Relaxed structures from a DFT study of one W atom on free-standing monolayer 1T-TiS2 with one S vacancy in the upper face

They can include metastable forms and reference structures, such as a clean host or a free molecule. Learned potentials proposed many of the starting structures, and made any amorphous part.

A slab (S31Ti16W, net moment 4 μB), relaxed in r2SCAN+rVV10:
48
Lattice="13.645 0 0 -6.8225 11.8169 0 0 0 17" pbc="T T F"
S -0.144 2.078 6.62
S 3.592 2.191 6.733
S 6.777 7.676 6.717
S -5.194 10.697 6.656
S 10.112 2.035 6.845
S 5.091 10.817 6.767
S 6.794 1.984 6.922
S 8.411 4.922 6.853
S -3.413 7.822 6.913
S 3.319 7.824 6.882
S -1.762 10.846 6.907
S 1.613 10.843 6.881
S 1.705 4.888 7.032
S 5.105 4.93 6.951
S -0.066 7.83 6.965
S -1.675 4.815 7.14
Ti 1.759 1.058 7.534
Ti 11.809 0.992 7.928
Ti 6.783 9.523 7.931
Ti 9.995 4.091 8.225
Ti -3.496 9.803 8.223
Ti 3.328 9.816 8.209
Ti 5.135 1.041 8.278
Ti 5.014 6.816 8.333
Ti 8.512 6.873 8.327
Ti -0.099 9.822 8.29
Ti 8.471 0.962 8.36
Ti 3.418 3.919 8.42
Ti 6.751 3.976 8.423
Ti -1.746 6.806 8.426
Ti 1.644 6.916 8.384
Ti 0.211 3.785 8.475
S 3.005 0.154 9.507
S 10.286 0.006 9.568
S 8.378 8.949 9.593
S 5.162 8.965 9.557
S 6.744 0.008 9.724
S 8.566 2.953 9.744
S -1.825 8.931 9.716
S 1.676 8.923 9.712
S 5.134 2.887 9.799
S -0.024 5.869 9.81
S 6.772 5.928 9.761
S 10.166 5.891 9.79
S 3.429 6.072 9.811
W 1.135 1.646 9.871
S -1.11 2.146 9.967
S 2.044 3.581 10.38

A slab (S31Ti16W, net moment 4 μB), relaxed in r2SCAN+rVV10:
48
Lattice="13.645 0 0 -6.8225 11.8169 0 0 0 17" pbc="T T F"
S -4.98 10.916 6.619
S 10.059 2.125 6.712
S 6.896 7.623 6.733
S 5.013 10.979 6.652
S -0.027 2.014 6.762
S 3.505 2.056 6.846
S 6.858 2.085 6.849
S 8.515 4.944 6.944
S -1.73 5.047 6.877
S 1.736 5.01 6.88
S 5.117 4.953 6.92
S 3.425 7.932 6.906
S 1.633 10.877 6.914
S -3.468 7.913 7.031
S -0.038 7.976 6.963
S -1.845 10.877 7.148
Ti 6.832 9.776 7.538
Ti 1.749 1.107 7.922
Ti 11.654 1.194 7.927
Ti 5.348 1.133 8.225
Ti -0.017 4.043 8.207
Ti 3.396 9.954 8.219
Ti 8.499 1.024 8.323
Ti 10.194 4.081 8.325
Ti 5.13 6.861 8.273
Ti 1.699 7.005 8.282
Ti 3.395 4.011 8.362
Ti 6.872 3.999 8.418
Ti 8.48 6.903 8.42
Ti -1.691 6.952 8.384
Ti -0.076 9.94 8.43
Ti -3.678 9.75 8.476
S 5.419 9.152 9.507
S 10.359 0.1 9.59
S 1.653 2.918 9.564
S 11.978 2.878 9.553
S 5.069 2.935 9.744
S 0.036 5.917 9.708
S 3.426 5.985 9.719
S 1.796 8.941 9.712
S 6.818 0.082 9.788
S 8.545 3.003 9.758
S -3.306 5.822 9.81
S 6.724 5.942 9.796
S -1.758 8.915 9.811
W 7.646 10.022 9.874
S -4.447 11.719 9.961
S -4.776 8.27 10.381

A slab (S31Ti16W, net moment 3 μB), relaxed in r2SCAN+rVV10:
48
Lattice="13.645 0 0 -6.8225 11.8169 0 0 0 17" pbc="T T F"
W -6.815 11.812 6.785
S -0.004 2.228 7.069
S -4.883 10.697 7.059
S 4.891 10.707 7.069
S 3.505 2.026 7.191
S 10.132 2.028 7.184
S 6.82 7.768 7.191
S 6.819 1.974 7.337
S 5.12 4.922 7.34
S 8.522 4.924 7.336
S -1.721 4.975 7.345
S -3.374 7.839 7.348
S -1.653 10.819 7.348
S 1.653 10.82 7.345
S 1.716 4.972 7.351
S 3.375 7.845 7.351
S -0.002 7.879 7.38
Ti 1.862 1.072 8.441
Ti 11.779 1.077 8.426
Ti 6.825 9.668 8.441
Ti 5.164 0.973 8.763
Ti 8.48 0.982 8.758
Ti 6.822 3.939 8.776
Ti -0.013 4.03 8.775
Ti 3.426 3.98 8.764
Ti 10.212 3.982 8.758
Ti -1.711 6.892 8.776
Ti 1.702 6.895 8.762
Ti 5.089 6.86 8.764
Ti 8.561 6.858 8.763
Ti -3.331 9.8 8.778
Ti 3.325 9.813 8.776
Ti -0.001 9.852 8.776
S 3.297 0.037 10.037
S 10.341 0.042 10.032
S 1.682 2.843 10.031
S 11.957 2.84 10.032
S 5.201 8.939 10.031
S 8.439 8.943 10.037
S 6.817 0.019 10.196
S 5.102 2.95 10.159
S 8.533 2.951 10.162
S -0.002 5.893 10.21
S 3.419 5.904 10.19
S 6.819 5.923 10.159
S 10.215 5.904 10.196
S -1.723 8.873 10.215
S 1.718 8.872 10.21

A slab (S31Ti16W), relaxed in r2SCAN+rVV10:
48
Lattice="13.645 0 0 -6.8225 11.8169 0 0 0 17" pbc="T T F"
S -0.326 2.075 6.652
S 3.853 2.109 6.748
S 9.974 2.103 6.943
S -1.829 4.989 7.037
S 5.131 10.83 7.039
S 1.728 4.809 7.066
S 5.215 4.944 7.117
S 0.001 7.847 7.096
S 3.422 7.815 7.088
S 6.843 7.756 7.074
S -1.686 10.825 7.135
S 1.672 10.829 7.084
S 6.848 2.007 7.187
S 8.46 4.976 7.19
S -3.432 7.888 7.195
S -5.156 10.951 7.255
Ti 1.783 1.499 7.408
Ti 11.602 1.157 8.08
Ti -0.193 4 8.289
Ti 6.72 9.616 8.317
Ti 3.577 3.978 8.428
Ti 3.416 9.847 8.447
Ti 5.052 0.94 8.539
Ti 1.712 6.826 8.461
Ti -1.728 6.966 8.55
Ti 0.085 9.782 8.514
Ti 8.388 0.954 8.569
Ti 10.146 4.044 8.573
Ti 5.074 6.835 8.585
Ti 8.541 6.868 8.618
Ti -3.249 9.861 8.598
Ti 6.851 3.927 8.678
W -4.987 11.77 9.47
S 1.645 2.35 9.573
S 11.958 2.823 9.721
S 10.331 0.049 9.769
S 0.017 5.756 9.839
S 3.356 5.83 9.922
S 1.75 8.799 9.89
S 5.11 8.925 9.884
S 5.04 2.941 9.955
S 8.533 2.945 10.012
S -3.388 5.941 10.014
S 6.819 5.953 10.031
S -1.587 8.789 10.011
S -5.233 9.276 9.99
S 0.064 11.749 9.973
S -2.903 11.6 10.348

A slab (S31Ti16W, net moment 4 μB), relaxed in r2SCAN+rVV10:
48
Lattice="13.645 0 0 -6.8225 11.8169 0 0 0 17" pbc="T T F"
S 3.816 2.087 6.677
S -0.478 1.924 6.818
S 1.68 4.766 6.951
S -1.878 4.949 7.012
S 5.222 5.021 7.022
S 6.875 1.961 7.111
S 8.444 4.945 7.119
S -0.072 7.831 7.059
S 3.383 7.916 7.144
S -1.789 10.793 7.139
S 10.14 1.958 7.16
S -3.484 7.885 7.165
S 6.82 8.019 7.234
S 1.704 10.738 7.159
Ti 1.719 1.617 7.388
S -5.184 10.974 7.488
Ti -0.19 4.031 8.29
Ti 3.606 4.035 8.283
Ti 1.599 6.699 8.392
Ti 8.434 0.915 8.533
Ti 5.144 0.98 8.454
Ti 10.106 4.009 8.534
Ti -1.765 6.908 8.493
Ti 5.112 6.956 8.543
Ti -0.101 9.782 8.506
Ti 6.859 3.941 8.577
Ti 8.524 6.833 8.612
Ti 11.771 1.262 8.658
Ti 3.06 9.613 8.736
Ti -3.272 9.727 8.664
Ti 6.954 9.616 8.95
W 1.747 0.274 9.529
S 1.682 2.625 9.513
S 5.021 2.947 9.834
S 3.344 5.782 9.82
S 3.404 11.734 9.846
S -0.033 5.777 9.858
S -0.006 11.768 9.933
S 8.466 2.938 9.973
S -1.733 3.066 9.961
S 6.763 5.88 9.984
S 10.221 5.888 9.999
S -1.639 8.727 10.039
S 1.53 8.656 10.016
S 4.983 8.83 10.011
S -5.026 8.779 10.208
S 6.453 11.694 10.246
S -3.025 11.681 10.323

A slab (S31Ti16W), relaxed in r2SCAN+rVV10:
48
Lattice="13.645 0 0 -6.8225 11.8169 0 0 0 17" pbc="T T F"
S -5.805 11.113 5.724
W -6.522 11.584 7.654
S -0.122 2.063 7.886
S 3.715 2.169 8.002
S 10.118 2.05 8.06
S 6.993 2.064 8.15
S 8.616 4.915 8.324
S -1.659 4.97 8.301
S 1.754 4.985 8.311
S 5.257 4.997 8.283
S 3.462 7.85 8.35
S 6.927 7.784 8.338
S 5.151 10.678 8.307
S 1.699 10.78 8.297
S -3.36 7.772 8.367
S 0.053 7.893 8.371
S -1.858 10.829 8.536
Ti 1.831 1.67 9.073
Ti 11.664 1.073 9.296
S -5.027 11.205 9.383
Ti 5.446 1.165 9.476
Ti 8.572 0.984 9.678
Ti 10.289 4.002 9.744
Ti 0.024 4.147 9.741
Ti 3.584 4.091 9.681
Ti 1.793 6.955 9.741
Ti 6.95 4.018 9.758
Ti -1.582 6.846 9.796
Ti 5.124 6.813 9.807
Ti 6.826 9.513 9.75
Ti 3.472 9.848 9.788
Ti 0.101 9.889 9.755
Ti 8.574 6.766 9.872
Ti -3.262 9.437 9.851
S 12.041 2.773 10.909
S 10.362 0.064 11.026
S 1.774 2.861 10.977
S 5.162 2.881 11.046
S 6.829 0.069 11.081
S 8.607 2.935 11.112
S -3.314 5.803 11.231
S 0.107 5.885 11.231
S 3.436 5.909 11.205
S 8.565 8.763 11.246
S 1.74 8.891 11.187
S 5.152 8.854 11.213
S 6.842 5.843 11.254
S -1.617 8.807 11.276

A slab (S31Ti16W), relaxed in r2SCAN+rVV10:
48
Lattice="13.645 0 0 -6.8225 11.8169 0 0 0 17" pbc="T T F"
S 6.731 1.876 6.745
S 10.178 1.937 6.715
S 5.062 4.703 6.664
S 8.506 4.83 6.721
S 1.524 10.829 6.659
S 1.671 4.849 6.821
S -1.715 4.878 6.795
S -0.046 7.819 6.82
S 3.431 7.848 6.847
S -5.038 10.836 6.78
S 0.011 1.882 6.879
S 3.357 1.886 6.854
S -3.452 7.87 6.89
S 5.159 10.7 6.938
S -1.778 10.765 6.856
S 6.761 7.921 6.954
Ti 5.114 6.513 7.959
Ti 3.118 9.975 7.952
Ti 11.776 0.999 8.063
Ti 8.495 6.683 8.077
Ti 5.074 0.916 8.239
Ti 8.397 0.989 8.201
Ti 3.322 3.798 8.245
Ti 6.798 3.759 8.21
Ti -0.044 3.9 8.201
Ti 10.224 3.894 8.211
Ti -1.725 6.825 8.219
Ti 1.711 6.864 8.202
Ti -0.132 9.778 8.243
Ti 7.099 9.972 8.228
Ti 1.709 0.926 8.374
Ti -3.432 9.822 8.384
S 6.743 5.841 9.534
S 3.351 11.722 9.527
S 5.107 2.924 9.642
S 8.511 2.903 9.617
S 11.87 2.887 9.597
S 10.172 5.822 9.602
S -0.016 5.857 9.627
S 3.468 5.887 9.554
S 1.752 8.868 9.555
S 0.001 11.766 9.639
S 1.663 2.93 9.708
S -1.718 8.78 9.713
S 3.547 0.043 9.819
S 13.387 0.007 9.828
S 8.425 8.578 9.845
W -5.171 10.763 10.342

A slab (S31Ti16W, net moment 2 μB), relaxed in r2SCAN+rVV10:
48
Lattice="13.645 0 0 -6.8225 11.8169 0 0 0 17" pbc="T T F"
S 4.799 11.084 6.688
S 6.952 7.471 6.91
S -0.014 1.981 7.053
S 10.014 2.103 7.062
S 1.783 4.952 7.15
S 1.573 10.913 7.12
S 3.509 2.002 7.173
S 5.153 4.817 7.192
S -1.718 4.948 7.155
S -3.401 7.842 7.211
S 0.039 7.896 7.159
S 3.571 7.943 7.17
S 6.721 1.946 7.277
S 8.531 4.832 7.27
S -5.234 10.752 7.298
S -1.732 10.831 7.276
Ti 6.342 9.599 7.492
Ti 11.676 1.169 8.199
Ti 1.746 1.169 8.379
Ti 3.246 10.035 8.391
Ti 0.01 3.977 8.479
Ti 5.239 6.7 8.51
Ti 1.833 6.955 8.511
Ti 8.598 6.832 8.634
Ti -1.573 6.852 8.578
Ti -0.057 9.833 8.614
Ti 5.049 0.961 8.721
Ti 8.385 1.025 8.689
Ti 6.832 3.856 8.745
Ti 3.421 3.974 8.65
Ti 10.204 4.01 8.682
Ti -3.339 9.682 8.658
W -5.886 10.447 9.54
S 5.622 9.309 9.65
S 10.361 0.057 9.833
S 11.994 2.842 9.855
S 1.638 2.926 9.941
S 0.092 5.901 9.948
S 1.834 8.922 9.922
S 3.473 5.98 9.979
S -3.778 11.743 10.025
S 5.048 2.931 10.115
S 8.557 2.951 10.125
S -3.304 5.869 10.054
S 6.822 5.967 10.056
S -1.595 8.795 10.069
S -0.048 11.795 10.093
S -4.763 8.595 10.312

A slab (S31Ti16W, net moment 4 μB), relaxed in r2SCAN+rVV10:
48
Lattice="13.645 0 0 -6.8225 11.8169 0 0 0 17" pbc="T T F"
S 6.925 7.469 6.678
S 4.921 11.274 6.826
S 5.088 4.784 7.02
S 3.54 7.985 6.95
S 1.604 10.964 7.014
S 6.764 2.025 7.118
S 1.662 4.931 7.142
S 8.562 4.881 7.11
S -3.42 7.97 7.134
S 0.007 7.965 7.062
S 3.287 1.903 7.235
S 10.194 2.055 7.161
S -1.622 4.975 7.158
S -1.749 10.887 7.167
Ti 6.28 9.519 7.391
S -5.277 10.822 7.486
Ti 5.142 6.676 8.282
Ti 3.243 9.968 8.295
Ti 1.834 7.083 8.391
Ti 8.396 1.059 8.536
Ti 3.354 3.911 8.542
Ti 10.246 4.056 8.53
Ti 8.553 6.873 8.457
Ti -1.702 7.018 8.505
Ti -0.048 9.893 8.494
Ti 5.16 1.014 8.615
Ti 6.838 3.905 8.574
Ti 11.611 0.995 8.66
Ti 0.028 4.364 8.735
Ti -3.253 9.785 8.667
Ti 1.967 0.984 8.95
S 5.391 9.044 9.517
W 7.459 10.166 9.531
S -1.635 3.003 9.843
S 3.49 6.034 9.818
S 6.779 5.992 9.834
S -3.37 5.936 9.934
S 1.799 8.957 9.851
S 6.833 0.021 10.001
S 5.11 3.02 9.983
S 8.509 3.014 9.972
S 1.668 3.089 10.01
S 0.092 6.164 10.016
S -1.557 8.878 10.039
S 3.303 11.784 9.965
S -0.081 0.382 10.245
S -3.299 11.777 10.21
S -4.806 8.59 10.322

A slab (S31Ti16W), relaxed in r2SCAN+rVV10:
48
Lattice="13.645 0 0 -6.8225 11.8169 0 0 0 17" pbc="T T F"
S 5.684 11.288 5.724
W 6.461 11.673 7.65
S -4.982 10.894 7.874
S 6.838 7.515 7.999
S 3.534 2.028 8.057
S 5.11 4.727 8.147
S 6.766 1.898 8.32
S 10.097 1.925 8.335
S -0.155 2.018 8.305
S 8.519 4.766 8.279
S -1.757 4.895 8.345
S 1.661 4.957 8.294
S -3.388 7.808 8.31
S -1.693 10.768 8.299
S -0.017 7.825 8.368
S 1.586 10.841 8.367
S 3.483 8.015 8.538
Ti 7.353 9.398 9.066
Ti 1.915 1.176 9.294
S 5.397 10.57 9.388
Ti 5.106 6.517 9.474
Ti 5.139 0.906 9.74
Ti 11.644 1.15 9.749
Ti 3.384 3.901 9.675
Ti 8.571 6.668 9.678
Ti -1.699 6.785 9.738
Ti -3.244 9.721 9.742
Ti 6.823 3.79 9.755
Ti -0.035 3.888 9.785
Ti 10.157 3.972 9.802
Ti 1.689 6.788 9.751
Ti -0.107 9.765 9.794
Ti 8.391 1.01 9.868
Ti 2.978 9.924 9.855
S 3.198 0.001 10.905
S 1.693 2.812 11.021
S 6.732 5.906 11.043
S 8.409 8.852 10.972
S 5.056 2.895 11.109
S 3.462 5.866 11.078
S 10.125 0.021 11.245
S 11.911 2.929 11.211
S 0.003 5.864 11.183
S 10.217 5.886 11.202
S -1.781 8.78 11.23
S -0.145 11.787 11.227
S 8.458 2.971 11.252
S 1.607 8.812 11.276

A slab (S31Ti16W), relaxed in r2SCAN+rVV10:
48
Lattice="13.645 0 0 -6.8225 11.8169 0 0 0 17" pbc="T T F"
S 3.466 1.939 6.722
S 6.906 1.882 6.74
S 8.581 4.708 6.662
S 5.133 4.834 6.727
S -1.528 10.832 6.662
S 10.281 1.892 6.844
S -1.67 4.851 6.827
S 1.715 4.877 6.804
S -3.431 7.847 6.848
S 0.044 7.818 6.826
S 1.759 10.77 6.837
S 5.019 10.849 6.779
S -0.007 1.883 6.883
S 3.443 7.862 6.882
S 6.876 7.918 6.946
S -5.163 10.696 6.956
Ti 8.529 6.517 7.958
Ti -3.117 9.971 7.961
Ti 1.867 0.993 8.067
Ti 5.153 6.696 8.077
Ti 8.578 0.915 8.226
Ti 5.253 0.985 8.203
Ti 6.854 3.762 8.205
Ti 10.326 3.789 8.246
Ti 0.032 3.896 8.213
Ti 3.417 3.899 8.215
Ti 1.717 6.829 8.219
Ti -1.723 6.864 8.22
Ti 0.142 9.784 8.244
Ti 6.52 9.971 8.235
Ti 11.938 0.919 8.369
Ti 3.423 9.814 8.36
S 6.899 5.841 9.533
S -3.348 11.726 9.53
S 1.774 2.886 9.599
S 5.135 2.902 9.61
S 8.534 2.922 9.638
S 3.465 5.818 9.603
S 0.01 5.857 9.633
S 10.168 5.886 9.558
S -1.756 8.866 9.561
S -0.004 11.766 9.638
S -1.668 2.933 9.713
S 1.707 8.773 9.712
S 0.258 0.007 9.845
S 10.093 0.036 9.804
S 5.202 8.574 9.85
W 5.167 10.766 10.338

A slab (S31Ti16W), relaxed in r2SCAN+rVV10:
48
Lattice="13.645 0 0 -6.8225 11.8169 0 0 0 17" pbc="T T F"
S 0.318 2.076 6.65
S 9.786 2.112 6.741
S 3.672 2.103 6.934
S 1.825 4.99 7.034
S -5.137 10.83 7.033
S -1.731 4.814 7.061
S 8.424 4.943 7.106
S 6.8 7.75 7.064
S -3.42 7.815 7.082
S -0.001 7.849 7.093
S -1.673 10.83 7.08
S 1.684 10.828 7.133
S 6.799 2.007 7.186
S 5.181 4.969 7.181
S 3.431 7.889 7.192
S 5.154 10.955 7.255
Ti 11.851 1.504 7.41
Ti 2.042 1.159 8.071
Ti 0.187 4.001 8.284
Ti 6.922 9.606 8.307
Ti 10.066 3.985 8.425
Ti -3.421 9.842 8.439
Ti 8.602 0.941 8.537
Ti -1.724 6.826 8.464
Ti 1.72 6.965 8.545
Ti -0.087 9.778 8.508
Ti 5.255 0.949 8.567
Ti 3.497 4.039 8.569
Ti 8.562 6.824 8.58
Ti 5.097 6.855 8.604
Ti 3.246 9.861 8.592
Ti 6.797 3.92 8.673
W 4.967 11.779 9.467
S 11.993 2.356 9.575
S 1.683 2.822 9.714
S 3.308 0.051 9.76
S -0.017 5.754 9.835
S -3.356 5.836 9.923
S -1.758 8.802 9.886
S -5.117 8.927 9.877
S 5.107 2.945 10.006
S 8.599 2.943 9.953
S 3.385 5.937 10.006
S 6.818 5.954 10.025
S 1.582 8.788 10.007
S 5.233 9.289 9.986
S -0.068 11.749 9.968
S 2.889 11.599 10.35

A slab (S31Ti16W), relaxed in r2SCAN+rVV10:
48
Lattice="13.645 0 0 -6.8225 11.8169 0 0 0 17" pbc="T T F"
S 9.826 2.082 6.668
S 0.465 1.915 6.827
S -1.68 4.772 6.952
S 1.869 4.949 7.015
S 8.425 5.023 7.018
S 6.772 1.971 7.106
S 5.197 4.958 7.123
S 0.071 7.835 7.067
S -3.383 7.921 7.145
S -1.708 10.738 7.145
S 1.771 10.806 7.113
S 3.504 1.97 7.157
S 3.483 7.889 7.168
S 6.826 8.018 7.247
Ti 11.911 1.571 7.387
S 5.219 10.937 7.482
Ti 0.184 4.02 8.286
Ti 10.039 4.032 8.267
Ti -1.603 6.692 8.397
Ti 5.212 0.903 8.517
Ti 8.508 0.967 8.452
Ti 3.528 3.999 8.537
Ti 1.773 6.923 8.507
Ti 8.53 6.972 8.541
Ti 0.096 9.785 8.508
Ti 6.782 3.923 8.577
Ti 5.109 6.823 8.616
Ti 3.248 9.781 8.634
Ti 1.876 1.262 8.656
Ti -3.06 9.619 8.738
Ti 6.687 9.645 8.963
W 11.879 0.247 9.537
S 11.948 2.596 9.503
S 8.62 2.945 9.827
S 10.295 5.772 9.815
S -3.4 11.739 9.846
S 0.026 5.776 9.854
S -0.009 11.772 9.934
S 5.175 2.936 9.971
S 1.723 3.07 9.962
S 3.419 5.901 10.003
S 6.874 5.886 9.974
S -1.535 8.658 10.019
S 1.636 8.742 10.038
S -4.975 8.828 10.013
S 5.018 8.808 10.206
S -6.449 11.696 10.24
S 3 11.659 10.332

A slab (S31Ti16W), relaxed in r2SCAN+rVV10:
48
Lattice="13.645 0 0 -6.8225 11.8169 0 0 0 17" pbc="T T F"
S 4.766 10.593 6.434
S 9.981 2.254 7.034
S 3.407 7.7 7.04
S 1.524 10.967 7.049
S -0.038 7.873 7.213
S 6.68 2.056 7.291
S 5.089 4.808 7.255
S 8.452 4.932 7.27
S 6.956 7.714 7.258
S 3.417 1.954 7.386
S 1.642 4.824 7.358
S -1.643 4.92 7.367
S -3.368 7.959 7.426
S -1.848 10.828 7.429
S -0.111 1.48 7.639
Ti 3.247 9.784 8.143
S -5.586 10.73 8.069
W 5.686 11.108 8.328
Ti 8.376 1.083 8.518
Ti 5.046 6.716 8.498
Ti 11.488 1.756 8.584
Ti 1.719 6.967 8.579
Ti 0.05 9.86 8.591
Ti 10.138 4.198 8.708
Ti -1.635 6.924 8.74
Ti 3.405 3.983 8.822
Ti 6.804 3.963 8.815
Ti 8.761 6.711 8.755
Ti 5.177 0.964 8.855
Ti 2.003 1.134 8.907
Ti 0.009 4.168 8.93
Ti 7.172 8.899 9.15
Ti -3.236 9.712 9.062
S 3.726 11.813 9.679
S 5.06 9.219 9.827
S 1.824 8.944 9.905
S 8.512 2.945 10.08
S 3.434 6.043 10.081
S 6.767 6.048 10.084
S 0.148 11.797 10.098
S 5.134 3.003 10.222
S 0.11 6.04 10.205
S -1.481 8.855 10.239
S 3.45 -0.001 10.326
S 1.674 2.964 10.267
S -1.773 3.174 10.28
S -3.279 5.914 10.27
S -4.744 8.573 10.566

A slab (S31Ti16W), relaxed in r2SCAN+rVV10:
48
Lattice="13.645 0 0 -6.8225 11.8169 0 0 0 17" pbc="T T F"
S 0.115 2.088 6.624
S 10.025 2.196 6.739
S 6.842 7.688 6.722
S 5.164 10.705 6.655
S -5.117 10.827 6.768
S 3.507 2.044 6.853
S 6.822 1.994 6.928
S 5.206 4.936 6.855
S 8.508 4.943 6.949
S -3.347 7.834 6.885
S 3.386 7.829 6.921
S -1.643 10.853 6.887
S 1.732 10.853 6.912
S -1.731 4.898 7.034
S 0.038 7.837 6.97
S 1.648 4.819 7.152
Ti 11.859 1.063 7.541
Ti 1.803 1.001 7.931
Ti 6.835 9.538 7.932
Ti 3.63 4.098 8.229
Ti -3.357 9.824 8.218
Ti 3.465 9.816 8.223
Ti 8.482 1.049 8.282
Ti 8.605 6.828 8.334
Ti 5.11 6.886 8.332
Ti 0.065 9.826 8.293
Ti 5.147 0.972 8.371
Ti 10.192 3.931 8.418
Ti 6.877 3.988 8.426
Ti 1.717 6.814 8.433
Ti -1.678 6.918 8.386
Ti -0.248 3.793 8.483
S 10.609 0.156 9.511
S 3.328 0.013 9.572
S 5.239 8.962 9.595
S 8.453 8.975 9.56
S 6.87 0.015 9.729
S -1.707 8.93 9.716
S 1.792 8.939 9.717
S 8.481 2.893 9.801
S 5.048 2.963 9.751
S -0.009 5.877 9.816
S 3.451 5.9 9.79
S 6.844 5.939 9.766
S -3.46 6.082 9.816
W 12.481 1.646 9.878
S 1.08 2.151 9.97
S 11.571 3.583 10.376

A slab (S31Ti16W, net moment 2 μB), relaxed in r2SCAN+rVV10:
48
Lattice="13.645 0 0 -6.8225 11.8169 0 0 0 17" pbc="T T F"
S 7.021 7.968 6.875
Ti 5.148 9.263 6.95
S -4.762 10.993 6.926
S 5.652 11.479 6.935
S 5.128 4.936 7.029
S -3.319 7.899 7.036
S 3.463 1.994 7.08
S 6.884 2.056 7.089
S 8.602 4.949 7.118
S -0.02 7.921 7.148
S 3.276 7.924 7.071
S -1.592 10.903 7.06
S 10.309 2.001 7.231
S -1.62 4.919 7.239
S 1.626 4.92 7.192
S 1.739 10.883 7.173
W 7.325 10.028 8.34
Ti 5.275 1.047 8.514
Ti 3.367 3.85 8.495
Ti 6.869 3.995 8.521
Ti 5.063 6.708 8.48
Ti -1.754 6.995 8.543
Ti 8.59 7.055 8.468
Ti -3.336 9.859 8.489
Ti -0.137 9.883 8.535
Ti 8.484 1.07 8.574
Ti 10.197 4.078 8.592
Ti 1.681 6.956 8.568
Ti 2.036 0.865 8.657
Ti 3.037 9.84 8.746
Ti 11.701 1.03 8.817
Ti 0.034 4.279 8.801
S 5.259 9.058 9.325
S 0.123 0.082 9.814
S 6.826 6.038 9.849
S 1.709 2.931 9.893
S 5.148 3.016 9.911
S 3.449 5.95 9.92
S 6.817 0.045 9.989
S -1.633 2.984 9.989
S 8.51 3.057 9.988
S -3.425 6.005 9.977
S -5.005 8.924 9.969
S -1.688 8.89 9.993
S -3.256 11.802 10.021
S -0.01 6.059 10.125
S 1.56 8.828 10.089
S 3.341 11.796 10.1

A slab (S31Ti16W), relaxed in r2SCAN+rVV10:
48
Lattice="13.645 0 0 -6.8225 11.8169 0 0 0 17" pbc="T T F"
S 5.152 10.619 6.201
S 1.829 5.018 6.519
S 0.001 2.067 6.584
S 3.411 7.766 6.556
S 6.792 7.849 6.641
S 3.493 2.028 6.658
S -1.781 4.929 6.729
S 5.158 4.91 6.721
S 8.387 5.026 6.675
S -3.449 7.971 6.712
S -0.03 7.985 6.674
S -5.117 10.884 6.682
S -1.71 10.911 6.744
S 1.653 11.052 6.809
S 6.91 1.975 6.93
S 10.231 2.036 6.996
Ti 11.968 0.627 7.535
Ti 3.42 9.852 7.726
Ti 0.224 4.139 7.766
Ti 1.811 1.143 7.919
Ti 6.828 9.786 7.948
Ti 9.962 4.206 7.998
Ti 1.7 7.055 8.046
Ti 5.054 6.849 8.09
Ti -1.746 6.966 8.077
Ti -3.422 9.916 8.145
Ti 0.008 9.918 8.14
Ti 5.181 0.999 8.184
Ti 6.748 3.911 8.243
Ti 3.463 4.018 8.152
Ti 8.435 7.054 8.165
Ti 8.767 0.929 8.624
S 13.387 0.183 9.448
S 1.579 3.038 9.374
S 0.011 5.894 9.375
S 1.778 8.939 9.438
S 3.303 0.113 9.498
S -3.416 5.976 9.513
S 3.358 5.969 9.512
S -1.733 8.893 9.525
S 5.026 8.93 9.505
S -5.203 9.013 9.532
S 5.055 3.006 9.62
S 8.574 3.168 9.622
S 6.757 6.014 9.553
W 4.44 11.167 9.725
S -0.081 11.784 9.662
S 9.705 0.493 10.799

A slab (S31Ti16W), relaxed in r2SCAN+rVV10:
48
Lattice="13.645 0 0 -6.8225 11.8169 0 0 0 17" pbc="T T F"
S 5.829 11.118 5.721
W 6.526 11.588 7.659
S 0.118 2.069 7.893
S 9.935 2.163 8.01
S 3.524 2.048 8.066
S 6.653 2.059 8.155
S 5.034 4.914 8.33
S -1.754 4.987 8.311
S 1.664 4.975 8.304
S 8.388 4.995 8.282
S 6.716 7.78 8.335
S -5.151 10.682 8.319
S -1.702 10.779 8.302
S 3.359 7.784 8.364
S -3.462 7.85 8.351
S -0.053 7.89 8.374
S 1.853 10.824 8.535
Ti 11.816 1.667 9.089
Ti 1.974 1.082 9.305
S 5.022 11.2 9.378
Ti 8.199 1.158 9.477
Ti 5.072 0.979 9.688
Ti 3.361 4.005 9.744
Ti -0.023 4.139 9.737
Ti 10.062 4.088 9.68
Ti -1.796 6.949 9.744
Ti 6.815 9.506 9.748
Ti 6.698 4.017 9.759
Ti 1.578 6.832 9.806
Ti 8.522 6.811 9.801
Ti -3.474 9.848 9.793
Ti -0.108 9.878 9.758
Ti 5.064 6.768 9.877
Ti 3.252 9.44 9.851
S 1.604 2.78 10.918
S 3.278 0.064 11.029
S 8.479 2.881 11.045
S 11.868 2.869 10.987
S 6.817 0.069 11.085
S 5.038 2.937 11.114
S 3.309 5.804 11.238
S -0.108 5.882 11.235
S 10.203 5.909 11.206
S 5.076 8.767 11.242
S 8.487 8.849 11.214
S -1.745 8.889 11.191
S 6.799 5.838 11.255
S 1.612 8.809 11.279
